Relaxed surfaces of Hf6Rh7Te4As3 (R3)

Miller indices refer to the conventional cell with roughly a = 11.5 Å, c = 10.7 Å. A slab's termination, or an adsorbate's site, needn't be the most stable one. Unless it was free, the lattice is the bulk crystal's, which may come from another functional.

A (10-11) slab (6 As, 12 Hf, 14 Rh and 8 Te atoms), relaxed in r2SCAN with the first 16 atoms held:
40
Lattice="7.5712 0 0 -1.3196 7.4553 0 0 0 28.8074" pbc="T T F"
Rh 3.788 1.943 11.684
As 6.309 1.077 12.027
Hf 2.541 6.826 12.49
Rh 4.969 5.925 12.641
As -0.04 5.226 12.975
Hf 5.059 3.476 13.489
Rh -0.039 2.754 13.682
Te 2.424 1.638 14.02
Rh 1.399 6.527 14.787
As 3.833 5.745 15.059
Hf 1.277 4.101 15.494
Rh 3.762 3.172 15.834
Te 6.311 2.239 16.029
Hf 3.815 0.52 16.666
Te -0.129 6.387 17.04
Rh 4.863 7.17 17.048
Rh 4.047 0.544 7.653
As 5.028 7.191 7.895
Hf 2.64 5.629 8.335
Te 0.102 3.906 8.588
Rh 5.011 4.714 8.691
Hf 5.131 2.076 9.37
Rh -0.065 1.319 9.717
Te 2.471 0.534 9.755
Hf 6.265 6.251 10.409
Rh 1.277 5.413 10.635
Te 3.754 4.447 10.903
Hf 1.134 2.866 11.426
Hf 4.941 4.67 17.729
Rh -0.071 3.824 17.89
Te 2.393 2.921 18.147
Hf -0.174 1.258 18.816
Rh 2.51 0.359 18.906
As 3.667 6.899 19.335
Hf 1.038 5.283 19.814
Rh 3.587 4.363 19.9
As 6.245 3.675 20.257
Hf 3.817 1.839 20.643
Rh 6.186 1.126 20.899
Te 1.407 0.21 21.43

A (10-11) slab (6 As, 12 Hf, 14 Rh and 8 Te atoms), relaxed in r2SCAN with the first 15 atoms held:
40
Lattice="7.5712 0 0 -1.3196 7.4553 0 0 0 29.3795" pbc="T T F"
Hf 5.059 3.476 12.248
Rh -0.039 2.754 12.44
Te 2.424 1.638 12.779
Rh 1.399 6.527 13.546
As 3.833 5.745 13.817
Hf 1.277 4.101 14.252
Rh 3.762 3.172 14.592
Te 6.311 2.239 14.787
Hf 3.815 0.52 15.425
Te -0.129 6.387 15.798
Rh 4.863 7.17 15.806
Hf 4.959 4.676 16.472
Rh -0.066 3.809 16.669
Te 2.441 2.911 16.901
Hf -0.153 1.27 17.505
Te -0.187 3.857 7.523
Te 2.674 0.492 8.408
Hf 5.212 2.104 8.357
Rh -0.03 1.18 8.592
Hf 6.31 6.135 9.238
Te 3.767 4.511 9.481
Rh 1.201 5.39 9.534
Hf 1.188 2.851 10.19
Rh 3.843 1.951 10.496
As 6.352 1.02 10.831
Hf 2.542 6.809 11.246
Rh 4.994 5.917 11.421
As -0.038 5.211 11.77
Rh 2.462 0.375 17.712
As 3.653 6.96 18.085
Hf 1.218 5.266 18.512
Rh 3.658 4.366 18.707
As 6.157 3.634 18.998
Hf 3.727 1.903 19.549
Rh 6.224 1.183 19.7
Te 1.097 0.022 20.128
Rh 0.034 4.85 20.668
As 2.385 4.152 21.006
Hf -0.068 2.529 21.454
Rh 2.295 1.835 21.665

A (21-34) slab (15 As, 30 Hf, 35 Rh and 20 Te atoms), relaxed in r2SCAN with the first 20 atoms held:
100
Lattice="7.5712 0 0 -2.6392 25.0242 0 0 0 23.9241" pbc="T T F"
Te 6.311 1.707 11.842
Rh 3.649 13.353 11.845
Te -1.448 23.273 11.846
Rh 3.762 2.657 11.927
Hf 1.277 3.644 11.872
As 3.833 5.344 11.935
Rh 1.399 6.171 11.903
Te 1.105 8.85 11.917
Rh 6.212 10.016 11.918
Hf 3.74 10.763 11.944
Rh 1.148 16.954 11.942
Te 1.121 19.626 11.889
Rh -1.386 20.553 11.929
As 6.212 12.586 11.961
Hf 1.222 14.258 11.963
As 3.669 16.025 12.018
Hf -1.473 17.881 11.989
Hf 3.639 21.44 11.992
Hf 1.176 24.901 11.951
Rh 3.544 24.02 12.082
Te 3.762 5.411 7.348
Te 1.263 8.956 7.384
Te -1.229 12.55 7.373
Te 1.425 19.826 7.386
As 6.268 1.946 7.543
As -1.215 23.476 7.532
Hf 1.008 3.578 7.65
Hf 1.32 14.311 7.636
Rh -1.326 20.961 7.615
Rh 3.681 2.659 7.717
Rh 1.098 6.195 7.733
Hf 3.765 10.582 7.666
Rh 3.69 13.24 7.733
As 3.676 15.861 7.722
Rh 1.438 16.878 7.686
Hf 1.399 24.998 7.743
Hf 6.217 7.11 7.763
Rh 6.176 9.745 7.766
Hf 3.845 21.854 7.769
Rh 3.831 24.301 8.128
Te 5.049 19.586 9.594
Hf -0.028 21.536 9.61
Te 2.379 1.706 9.732
Hf 4.988 3.615 9.702
Rh 4.997 6.244 9.742
Hf 2.523 7.068 9.742
Te -0.156 16.151 9.667
Hf 2.482 17.805 9.742
Rh -0.048 2.865 9.761
As -0.081 5.414 9.829
Rh 2.489 9.797 9.778
Hf -0.169 10.742 9.775
Te 2.415 12.429 9.772
Rh -0.033 13.428 9.77
Hf 4.959 14.265 9.806
Rh 2.526 20.617 9.797
Rh 0.093 24.104 9.75
As 4.983 8.872 9.857
Rh 4.856 16.874 9.892
As 2.492 23.262 9.887
Te -0.169 5.422 13.935
Te 4.994 8.799 13.965
As 2.471 12.442 13.993
Te 2.398 1.762 14.051
Rh -0.068 2.726 14.066
Rh 2.476 9.811 14.069
Hf -0.066 10.732 14.124
Rh 0.095 13.295 14.071
Te -0.267 15.917 14.073
Rh 4.911 17.135 14.081
Hf 2.406 17.832 14.142
As 4.852 19.694 14.094
Rh 2.336 20.463 14.066
Hf -0.118 21.432 14.148
Rh -0.112 24.127 14.085
Hf 4.934 3.553 14.172
Rh 4.894 6.161 14.198
Hf 2.453 7.037 14.175
As 2.39 23.12 14.223
Hf 4.761 25.013 14.223
Rh 3.718 13.287 15.878
Hf 3.811 0.05 16.149
Rh 3.596 2.679 16.141
Rh 6.117 9.701 16.128
Hf 3.694 10.765 16.113
Hf 1.33 14.109 16.135
Rh 1.063 16.834 16.095
Hf -1.379 17.873 16.144
As 0.965 19.474 16.113
Rh -1.343 20.414 16.055
Hf 1.045 3.585 16.235
Rh 1.002 6.149 16.154
Rh 3.538 24.361 16.192
As 6.273 1.951 16.349
Hf 6.003 6.985 16.306
As 3.629 5.354 16.351
Te 1.233 8.939 16.453
Te -1.22 12.47 16.486
Te 3.731 16.086 16.492
Te -1.296 23.296 16.455

A (11-20) slab (6 As, 12 Hf, 14 Rh and 8 Te atoms), relaxed in r2SCAN with the first 14 atoms held:
40
Lattice="7.5712 0 0 -2.6392 9.3647 0 0 0 26.6422" pbc="T T F"
Rh -1.359 5.747 11.466
Hf -0.042 8.003 11.556
As 4.989 3.406 11.732
Hf 6.279 0.726 12.503
Te 1.105 5.31 12.547
Rh 2.442 7.684 12.492
Rh 1.253 0.336 13.301
Te 4.992 7.25 13.341
Hf 2.541 2.695 13.35
Rh 4.969 2.247 14.146
Te 1.121 9.317 14.146
As -0.04 2.067 14.9
Rh 1.399 4.295 15.026
Hf 2.496 6.666 15.079
Rh 0.03 5.056 7.736
Hf 1.175 7.178 7.907
Te 2.655 4.372 8.07
Rh 3.564 6.97 8.545
As -1.424 6.707 9.084
Hf 3.815 2.01 9.333
Rh 0.066 8.973 9.264
Hf -0.099 4.103 10.012
As 2.53 8.762 9.995
Rh 6.158 1.786 10.148
Te 1.164 1.293 10.71
Hf 3.698 5.994 10.789
Rh 2.488 3.648 10.866
As 3.8 4.034 15.734
Rh 4.927 6.383 15.832
Hf -1.409 8.766 15.863
Rh 1.236 8.419 16.572
Hf 5.085 1.379 16.657
Te -0.046 5.994 16.708
Rh -0.005 1.037 17.282
Hf 1.218 3.338 17.381
As 3.735 7.969 17.472
Rh 3.709 3.171 18.063
Hf 4.957 5.437 18.086
Te 2.544 0.689 18.404
Te 6.337 2.958 19.095

A (14-50) slab (15 As, 30 Hf, 35 Rh and 20 Te atoms), relaxed in r2SCAN with the first 20 atoms held:
100
Lattice="10.5841 0 0 -3.528 17.7238 0 0 0 24.1174" pbc="T T F"
Hf 7.061 13.902 11.933
Rh 4.452 14.039 11.885
As 8.867 1.185 12.025
Rh 7.98 3.598 12.037
As 5.339 3.861 11.994
Te 8.741 8.777 12.047
Rh 0.881 8.871 12.038
Rh 7.937 11.378 12.05
Te -1.843 16.504 11.98
Hf 3.568 16.463 12.003
Hf 3.533 1.38 12.089
Hf 0.005 3.708 12.131
Te 1.71 6.33 12.051
Rh 4.303 6.33 12.051
Hf 3.568 8.817 12.071
Hf 0.04 11.433 12.08
Te 5.213 11.433 12.127
As 1.81 13.943 12.134
Rh 0.881 16.464 12.066
Rh 0.924 1.353 12.232
Te 5.209 3.679 7.426
Te 5.155 11.261 7.444
Te -1.832 16.363 7.431
Te 1.771 14 7.512
As 8.751 1.276 7.606
As 1.747 6.076 7.637
Hf 3.369 1.269 7.713
Hf 7.12 6.493 7.738
Rh 0.961 8.513 7.718
As 8.744 8.775 7.664
Hf -0.004 3.723 7.75
Rh 7.992 3.853 7.796
Rh 4.472 6.339 7.833
Hf 3.523 8.657 7.835
Rh 4.525 14.046 7.809
Rh 0.917 16.602 7.808
Hf 3.696 16.588 7.782
Rh 0.805 1.273 7.932
Rh 7.87 11.394 7.889
Hf 7.109 13.844 7.851
Hf -0.001 7.564 9.72
Te 1.644 10.196 9.73
Hf 7.124 2.514 9.837
Hf 3.573 5.092 9.846
Rh 7.9 7.625 9.783
Hf 7.037 10.125 9.793
Hf 3.555 12.779 9.808
As 5.396 15.29 9.835
Te 5.29 0.056 9.89
Te 1.694 2.461 9.943
Rh 4.371 2.531 9.855
Rh 0.842 4.98 9.9
As 5.323 7.56 9.945
Rh 4.356 10.07 9.877
As -1.672 12.592 9.859
Rh -2.591 15.005 9.855
Hf 0.045 15.136 9.866
Rh 4.368 17.706 9.895
Te 8.722 5.112 9.971
Rh 0.934 12.759 10.019
Rh 4.458 2.649 14.101
Te 8.745 5.159 14.102
Rh -2.7 15.117 14.149
Hf 7.081 2.496 14.194
Rh 0.873 5.053 14.236
Hf 3.61 5.076 14.241
As 5.35 7.583 14.161
Rh 4.425 9.96 14.229
As 1.822 10.173 14.201
Rh 0.838 12.599 14.223
Te -1.773 12.662 14.231
Te 5.218 15.119 14.152
Hf 10.552 0.055 14.324
As 1.856 2.538 14.314
Hf 0.033 7.718 14.331
Rh 7.95 7.668 14.35
Hf 0.059 15.132 14.285
Rh 4.33 17.646 14.258
Te 5.138 0.055 14.399
Hf 7.058 10.087 14.38
Rh 4.294 13.865 16.129
Hf -0.014 3.709 16.248
Rh 7.996 3.857 16.222
Rh 0.764 1.339 16.255
Rh 4.477 6.477 16.261
Rh 0.943 8.948 16.292
Hf 3.578 8.891 16.281
Hf 0.12 11.421 16.33
Rh 8.009 11.469 16.342
Hf 6.98 14.031 16.332
Hf 7.079 6.48 16.35
Rh 0.844 16.095 16.395
Hf 3.386 16.157 16.375
As -1.974 16.288 16.368
As 8.803 8.847 16.499
Te 5.285 3.846 16.599
Te 1.701 6.231 16.639
As 1.695 13.716 16.562
Te 8.631 1.116 16.69
Te 5.244 11.312 16.716

A (10-10) slab (12 As, 24 Hf, 28 Rh and 16 Te atoms), relaxed in r2SCAN with the first 31 atoms held:
80
Lattice="10.5841 0 0 0 11.6029 0 0 0 28.4748" pbc="T T F"
Rh 4.452 8.923 11.815
As 1.81 9.189 11.824
Hf 7.061 9.013 11.929
Rh 0.775 0 12.346
Te 8.766 0 12.346
Hf 0.04 2.439 12.836
Te 5.213 2.404 12.805
Rh 7.937 2.498 12.814
Rh 4.409 4.957 13.299
Hf 7.096 5.006 13.339
Te 1.685 4.996 13.384
Rh 0.924 7.601 13.64
Hf 3.533 7.458 13.661
As 8.867 7.461 13.867
Hf 0.04 9.96 14.213
Te 5.213 10.004 14.199
Rh 7.937 9.949 14.276
As 1.81 0.754 14.697
Hf 7.061 0.934 14.798
Rh 4.452 0.88 14.932
Rh 0.924 3.122 15.165
As 8.867 3.388 15.173
Hf 3.533 3.212 15.278
Te 5.238 5.801 15.696
Rh 7.831 5.801 15.696
Te 1.685 8.206 16.154
Hf 7.096 8.24 16.185
Rh 4.409 8.299 16.163
Rh 0.881 10.759 16.648
Hf 3.568 10.807 16.689
Te 8.741 10.798 16.734
Te 2.051 10.017 7.548
As 8.994 0.836 8.261
Rh 0.991 0.914 8.289
Hf 3.631 0.891 8.259
As 5.236 3.162 8.536
Rh 8.018 3.054 8.581
Hf 0.081 3.186 8.642
Te 1.677 5.712 8.746
Rh 4.361 5.753 9.179
Te 8.751 8.245 9.373
Hf 3.521 8.226 9.538
Rh 0.959 8.254 9.596
Te 5.295 10.688 9.87
Hf 0.075 10.719 9.96
Rh 8.028 10.814 10.01
Hf 7.015 1.636 10.329
Rh 4.348 1.687 10.439
As 1.8 1.637 10.56
Hf 3.529 4.157 10.837
Te 8.727 4.214 10.848
Rh 0.848 4.109 10.925
As 5.338 6.573 11.357
Hf 0.016 6.733 11.385
Rh 7.948 6.668 11.556
Rh 7.975 1.793 17.006
Hf 0.004 1.672 17.052
As 5.353 1.635 17.224
Te 1.705 4.259 17.465
Rh 4.413 4.116 17.59
Hf 7.14 4.145 17.596
As 8.867 6.604 17.995
Hf 3.539 6.668 18.122
Rh 0.881 6.657 18.154
Rh 7.922 8.912 18.525
As 5.332 9.116 18.508
Hf 0.019 9 18.619
Rh 4.252 11.52 19.002
Te 1.608 0.055 19.234
Rh 0.972 2.65 19.334
Hf 3.567 2.457 19.371
Te 8.838 2.488 19.693
Rh 7.96 5.136 19.854
Hf 10.583 5.108 19.92
Te 5.246 4.744 20.199
Rh 4.496 7.387 20.292
Hf 7.103 7.461 20.338
As 1.754 7.169 20.549
Hf 3.522 9.665 20.688
Rh 1.107 9.575 20.829

A (02-21) slab (9 As, 18 Hf, 21 Rh and 12 Te atoms), relaxed in r2SCAN with the first 28 atoms held:
60
Lattice="9.7295 0 0 -2.811 9.3146 0 0 0 29.7215" pbc="T T F"
Rh 5.808 0.671 12.039
Te -1.823 8.581 12.032
Rh 3.089 3.836 12.384
Hf 7.968 5.497 12.387
Te 7.825 2.418 12.596
Rh 0.057 7.184 13.144
Hf 4.982 8.69 13.139
Te 4.867 5.604 13.373
Hf 4.903 2.422 13.625
Rh 0.065 1.004 13.842
As 2.067 8.698 14.06
Rh 6.902 4.16 14.472
Te 2 2.746 14.633
Hf -0.813 8.821 14.958
As -0.811 5.762 15.24
Rh 4.139 7.491 15.2
Hf 8.823 2.72 15.681
Rh 3.923 1.201 15.793
As 6.033 9.033 16.003
Hf 6.017 5.984 16.217
Te 5.853 2.88 16.571
Rh 0.943 4.284 16.578
Rh -1.776 7.449 16.923
Hf 3.104 9.11 16.926
Te 2.96 6.031 17.135
Rh 7.733 1.483 17.683
Hf 2.928 2.989 17.677
Te 0.002 9.217 17.912
Rh -1.914 6.445 7.755
Te 0.223 8.106 8.008
Te 0.147 2.095 8.668
Hf 0.041 5.108 8.729
Hf 6.988 8.242 9.181
Rh 2.064 6.532 9.448
As 6.798 5.114 9.584
Te 4.101 8.352 9.945
Rh 2.049 0.475 9.997
Hf 4.11 5.06 10.39
As 4.017 2.17 10.713
Rh -0.809 3.887 10.669
Hf 1.177 8.391 11.091
Rh 5.988 6.923 11.316
As 1.176 5.348 11.489
Hf 1.14 2.356 11.598
Hf 0.028 6.036 18.194
Rh 4.923 4.616 18.361
As 0.024 2.981 18.587
Rh 2.008 7.773 18.93
Te 6.818 6.369 19.314
Hf 6.913 3.129 19.488
Rh 2.142 1.852 19.727
As 4.104 9.267 19.784
Hf 3.968 6.504 20.026
Rh -0.845 4.79 20.229
Hf 4.145 0.368 20.627
As 4.116 3.365 20.624
Hf 1.175 3.623 21.217
Rh 5.977 1.756 21.348
Te 0.88 6.846 21.338
Rh 2.919 5.165 21.882

A (11-23) slab (12 As, 24 Hf, 28 Rh and 16 Te atoms), relaxed in r2SCAN with the first 31 atoms held:
80
Lattice="7.5712 0 0 -1.3196 18.0232 0 0 0 26.7215" pbc="T T F"
Hf 2.541 7.07 11.212
As 4.989 8.818 11.479
Rh 2.468 9.749 11.515
Hf -0.153 10.664 11.674
Te 2.441 12.409 11.785
Rh -0.066 13.323 11.936
Hf 4.959 14.196 12.106
Te -0.129 16.033 12.182
Rh 4.863 16.747 12.506
Hf 2.496 17.637 12.482
Te 6.311 1.444 12.594
Rh 3.762 2.377 12.793
Hf 1.277 3.364 12.858
As 3.833 5.043 13.125
Rh 1.399 5.868 13.193
Te 1.105 8.526 13.529
Rh 6.212 9.683 13.67
Hf 3.74 10.422 13.786
As 6.212 12.229 14.023
Rh 3.649 13.005 14.001
Hf 1.222 13.889 14.227
As 3.669 15.636 14.493
Rh 1.148 16.568 14.53
Hf 6.098 17.482 14.689
Te 2.441 1.204 14.8
Rh -0.066 2.119 14.95
Hf 4.959 2.992 15.12
Te -0.129 4.829 15.196
Rh 4.863 5.542 15.52
Hf 2.496 6.433 15.497
Te 4.992 8.263 15.609
Te 2.827 13.139 7.375
Rh 0.005 14.211 7.703
As 0.125 16.732 7.919
Hf 5.187 15.105 7.986
Hf 4.049 0.219 8.322
As 6.27 2.202 8.367
Rh 3.678 2.892 8.625
Te 3.748 5.672 8.61
Rh 5.154 17.5 8.614
Hf 1.011 3.823 8.678
Rh 1.101 6.406 9.102
Te 1.236 9.183 9.084
Hf 6.211 7.295 9.205
Hf 3.721 10.878 9.447
Rh 6.133 9.915 9.523
Te 6.359 12.624 9.494
Hf 1.296 14.569 9.75
Rh 3.851 13.609 9.861
As 3.818 16.252 10.234
Rh 1.422 17.101 10.203
Te 2.376 1.691 10.501
Rh -0.048 2.844 10.679
Hf 4.988 3.606 10.706
As -0.086 5.37 11.062
Rh 5.004 6.212 11.08
Rh 2.478 9.229 15.78
Hf -0.059 10.135 15.953
As 2.475 11.85 16.024
Rh 0.099 12.687 16.205
Te -0.266 15.287 16.526
Rh 4.902 16.491 16.671
Hf 2.397 17.19 16.829
As 6.155 1.012 16.958
Rh 3.673 1.793 17.055
Hf 1.242 2.761 17.234
Rh 1.076 5.372 17.433
As 3.683 4.497 17.533
Hf 6.051 6.153 17.68
Rh 6.133 8.882 17.842
Hf 3.694 9.942 17.936
Te 1.251 8.085 18.046
Rh 3.72 12.474 17.999
Hf 1.336 13.259 18.35
Te 6.357 11.588 18.51
Rh 1.063 15.971 18.646
Hf 6.204 17.016 18.79
As 2.276 0.617 18.994
Rh -0.078 1.462 18.971
Te 3.738 15.186 18.955

A (01-12) slab (9 As, 18 Hf, 21 Rh and 12 Te atoms), relaxed in r2SCAN with the first 25 atoms held:
60
Lattice="7.5712 0 0 0 11.6029 0 0 0 29.2676" pbc="T T F"
Rh 5.107 9.105 11.792
As 6.472 4.142 12.123
Hf 2.486 9.947 12.182
Rh 4.038 4.921 12.403
Te 5.08 0 12.743
Rh 2.573 0.844 13.126
Te 3.744 7.401 13.418
Hf 0.027 1.643 13.517
Rh 1.28 8.481 13.855
Te 2.51 3.397 14.068
Hf 6.379 9.164 14.159
Rh 7.503 4.002 14.566
Hf 5.135 4.868 14.775
As 1.28 10.849 14.858
Rh 6.288 0 15.037
Te 0.06 6.606 15.358
Hf 3.861 0.795 15.485
Rh 5.082 7.455 15.793
Hf 2.597 8.391 16.111
As 6.309 2.413 16.197
Rh 3.788 3.303 16.474
As 5.153 9.944 16.806
Hf 1.166 4.145 16.865
Rh 2.719 10.723 17.085
Te 3.761 5.801 17.425
Te 6.669 6.176 7.607
Hf 4.591 4.33 8.325
Te 5.357 1.576 8.577
Rh 3.876 6.745 8.719
Rh 2.683 2.797 9.2
Hf 1.269 7.348 9.177
Te 3.773 9.366 9.272
Hf 7.502 3.839 9.654
Rh 1.141 9.826 9.947
Hf 6.311 10.697 10.07
As 2.648 5.065 10.198
Te 1.34 0.871 10.58
Hf 5.389 6.457 10.739
Rh 6.41 1.676 11.147
Rh 0.463 5.903 11.083
Hf 3.942 2.596 11.341
As 7.559 8.343 11.579
Rh 1.253 6.657 17.784
Te 2.374 1.559 18.082
Hf 6.287 7.483 18.2
Rh 7.528 2.694 18.518
Te 1.17 9.25 18.8
Hf 5.013 3.304 18.874
Rh 6.147 9.814 19.182
As 7.445 5.065 19.457
Hf 3.828 10.721 19.473
Rh 4.964 5.816 19.748
Hf 2.544 6.648 20.133
Te 6.325 0.86 20.337
Rh 3.625 1.737 20.358
Hf 1.213 2.645 20.723
As 4.968 8.264 20.719
Rh 2.675 9.013 20.985
As 3.577 4.175 21.335
Rh 1.218 4.99 21.524

A (0001) slab (9 As, 18 Hf, 21 Rh and 12 Te atoms), relaxed in r2SCAN with the first 20 atoms held:
60
Lattice="11.6029 0 0 5.8015 10.0484 0 0 0 23.8613" pbc="T T F"
Hf 13.259 4.665 11.028
Hf 9.013 6.282 11.028
Hf 12.536 9.15 11.028
Hf 2.439 0.489 11.063
Hf 9.96 1.867 11.063
Hf 5.006 7.692 11.063
Rh 0 0 11.798
Rh 7.601 1.294 11.947
Rh 3.122 2.819 11.947
Rh 10.759 4.302 11.904
Rh 6.682 5.936 11.947
Rh 14.101 7.166 11.904
Rh 9.949 8.629 11.904
Te 4.996 1.038 12.708
Te 8.206 3.808 12.708
Te 4.202 5.202 12.708
Te 11.603 6.699 12.733
As 12.357 2.351 12.833
As 7.461 8.219 12.833
As 14.991 9.526 12.833
Hf 12.572 2.343 7.49
Hf 7.346 8.038 7.49
Hf 14.891 9.716 7.49
Hf 5.022 1.239 7.733
Hf 8.018 3.73 7.733
Hf 4.364 5.079 7.733
Rh 2.498 0.479 8.34
Rh 9.94 1.924 8.34
Rh 4.967 7.646 8.34
Rh 13.458 4.565 8.425
Rh 8.827 6.16 8.425
Rh 12.524 9.372 8.425
Rh 5.801 3.349 8.997
Te 10.784 4.391 9.105
Te 14.011 7.144 9.105
Te 10.014 8.562 9.105
Te 0 0 9.215
As 7.535 1.473 9.377
As 3.31 2.787 9.377
As 6.56 5.789 9.377
Hf 7.526 1.43 14.609
Hf 3.277 2.816 14.609
Hf 10.759 4.271 14.578
Hf 6.602 5.803 14.609
Hf 14.128 7.182 14.578
Hf 9.922 8.644 14.578
Rh 11.603 6.699 15.323
Rh 5.086 0.889 15.37
Rh 12.454 2.536 15.35
Rh 8.29 3.961 15.37
Rh 4.028 5.199 15.37
Rh 7.572 8.043 15.35
Rh 14.783 9.518 15.35
As 13.224 4.799 15.939
As 9.147 6.245 15.939
As 12.437 9.053 15.939
Te 2.455 0.479 16.276
Te 9.96 1.887 16.276
Te 4.989 7.683 16.276
Te 5.801 3.349 16.373

A (3-2-12) slab (12 As, 24 Hf, 28 Rh and 16 Te atoms), relaxed in r2SCAN with the first 33 atoms held:
80
Lattice="9.7295 0 0 -2.0537 13.7016 0 0 0 27.3608" pbc="T T F"
Te 4.811 4.89 12.027
Hf 3.963 1.912 12.072
Te 0.906 2.83 12.127
Te 8.664 6.831 12.111
Hf 5.739 7.943 12.125
As 6.79 10.827 12.103
Hf 3.861 11.753 12.129
Te 0.76 12.745 12.133
As 6.865 0.917 12.183
Hf 7.714 3.853 12.238
Hf 1.904 5.929 12.17
As 2.825 8.859 12.22
Hf -0.055 9.765 12.198
Rh 4.896 9.858 13.547
Rh 0.815 7.781 13.622
Rh 2.876 3.91 13.671
Rh 6.734 5.871 13.692
Rh 2.794 13.677 13.69
Rh 8.619 2.081 13.801
Rh -1.018 11.566 13.78
Te 7.622 13.679 15.113
Te 3.799 1.918 15.196
Hf 0.875 3.03 15.211
As 1.925 5.914 15.189
Hf -1.004 6.84 15.215
Te 5.624 7.833 15.219
Hf 6.774 10.701 15.157
Te 3.717 11.618 15.213
Hf 6.769 1.016 15.255
As 7.689 3.946 15.306
Hf 4.809 4.853 15.283
As -0.053 9.706 15.269
Hf 0.796 12.641 15.323
Rh 4.848 0.113 7.817
Rh 1.035 7.583 7.846
Rh -1.202 11.996 7.793
Rh 8.898 1.948 7.85
Te -0.049 9.829 8.769
Te 3.878 11.611 8.82
Te 7.722 4.058 8.893
Te 5.841 7.909 8.889
As 3.837 2.072 9.006
Hf 1.172 2.988 9.071
As 1.966 5.666 9.127
Hf -0.917 6.777 9.107
Hf 0.884 12.875 9.099
As -0.004 0.1 9.195
Hf 6.837 0.984 9.199
Hf 2.84 8.718 9.209
Hf 6.781 10.884 9.192
Rh 2.041 1.044 10.567
Rh 7.809 8.852 10.615
Rh 1.867 10.741 10.602
Rh 5.672 12.697 10.625
Rh 5.893 2.821 10.682
Rh -0.043 4.888 10.686
Rh 3.762 6.981 10.725
Rh 1.871 0.959 16.748
Rh 5.709 2.893 16.705
Rh 0.035 4.936 16.654
Rh 7.633 8.77 16.714
Rh 5.69 12.654 16.673
Rh 3.825 6.695 16.751
Rh 1.701 10.897 16.864
Hf 9.558 0.027 18.217
Hf 3.879 1.967 18.25
Hf 1.946 5.791 18.175
Hf -0.197 9.871 18.184
As 6.941 0.955 18.278
As 4.922 4.941 18.33
Hf 5.679 7.526 18.265
Hf 3.662 11.912 18.257
Te 0.741 2.843 18.477
Te 8.65 6.915 18.49
Te 6.361 10.557 18.536
As 0.781 12.786 18.464
Te 2.777 8.744 18.559
Rh 2.953 3.972 19.507
Rh -1.228 11.747 19.463
Rh 4.919 0.07 19.553

A (12-32) slab (12 As, 24 Hf, 28 Rh and 16 Te atoms), relaxed in r2SCAN with the first 32 atoms held:
80
Lattice="9.7295 0 0 2.0537 13.7016 0 0 0 28.4618" pbc="T T F"
Hf 8.823 11.338 11.752
Te 0.906 1.242 12.027
Hf 1.998 8.066 12.134
Rh 10.673 13.111 12.08
Rh 3.923 9.942 12.361
Te 5.853 11.783 12.539
Rh 6.95 6.891 12.804
Hf 7.714 1.587 12.997
As 8.844 8.612 13.05
Rh 9.713 3.508 13.22
As 2 5.274 13.414
Hf 2.928 12.253 13.547
Rh 2.876 0.32 13.671
Te 4.811 2.227 13.84
Hf 5.915 8.991 13.895
Rh 7.733 10.834 14.051
Hf 8.828 5.806 14.262
Rh 10.765 7.423 14.443
As 9.743 12.565 14.414
Hf 1.904 2.55 14.838
Te 2.813 9.419 14.791
Te 5.771 6.155 15.113
Rh 3.754 4.322 15.166
Hf 6.863 12.979 15.22
Rh 6.734 1.154 15.447
Te 8.664 2.995 15.625
Rh 2.085 11.804 15.889
Hf 2.85 6.5 16.082
As 3.979 13.525 16.136
Rh 4.848 8.421 16.306
As 6.865 10.187 16.5
Hf 5.739 3.464 16.632
Te 6.781 5.857 7.603
Rh 4.793 4.022 7.963
Hf 4.015 6.273 8.87
Te 7.807 10.077 8.898
Rh 5.796 8.124 9.055
Hf 6.789 3.107 9.205
Te 1.099 6.845 9.279
Rh 8.724 5.019 9.426
Rh 2.155 2.09 9.785
Hf 4.961 10.342 10.015
As 3.934 3.686 10.199
As 6.745 0.453 10.308
Rh 6.859 12.271 10.26
Hf 7.861 7.342 10.413
Te 2.086 10.977 10.602
Rh 9.782 9.069 10.693
Hf 1.05 4.131 10.863
Rh 2.932 5.902 11.092
Hf 3.936 0.899 11.181
As 4.875 7.651 11.366
Rh 5.867 2.593 11.461
Te 7.681 4.513 11.75
Rh 7.737 5.238 16.765
Te 9.691 7.11 16.859
Hf 8.704 0.198 16.992
Rh 0.833 2.046 17.149
Hf 3.935 10.711 17.377
As 2.835 3.775 17.505
Rh 5.879 12.292 17.513
Te 5.537 0.596 17.925
Hf 6.763 7.485 17.897
Rh 8.707 9.248 18.019
Hf 9.716 4.232 18.325
Rh 1.899 6.099 18.448
Te 10.845 11.059 18.546
Te 3.762 8.098 18.875
Rh 4.932 3.023 18.957
Hf 7.77 11.325 19.09
As 6.788 4.745 19.246
Rh 9.622 13.408 19.263
As 9.487 1.516 19.523
Hf 10.385 8.298 19.653
Hf 3.874 5.145 19.904
Rh 5.801 6.857 20.087
Hf 6.842 1.954 20.355
As 7.816 8.824 20.362
Rh 8.653 3.683 20.498
Te 1.076 5.621 21.034
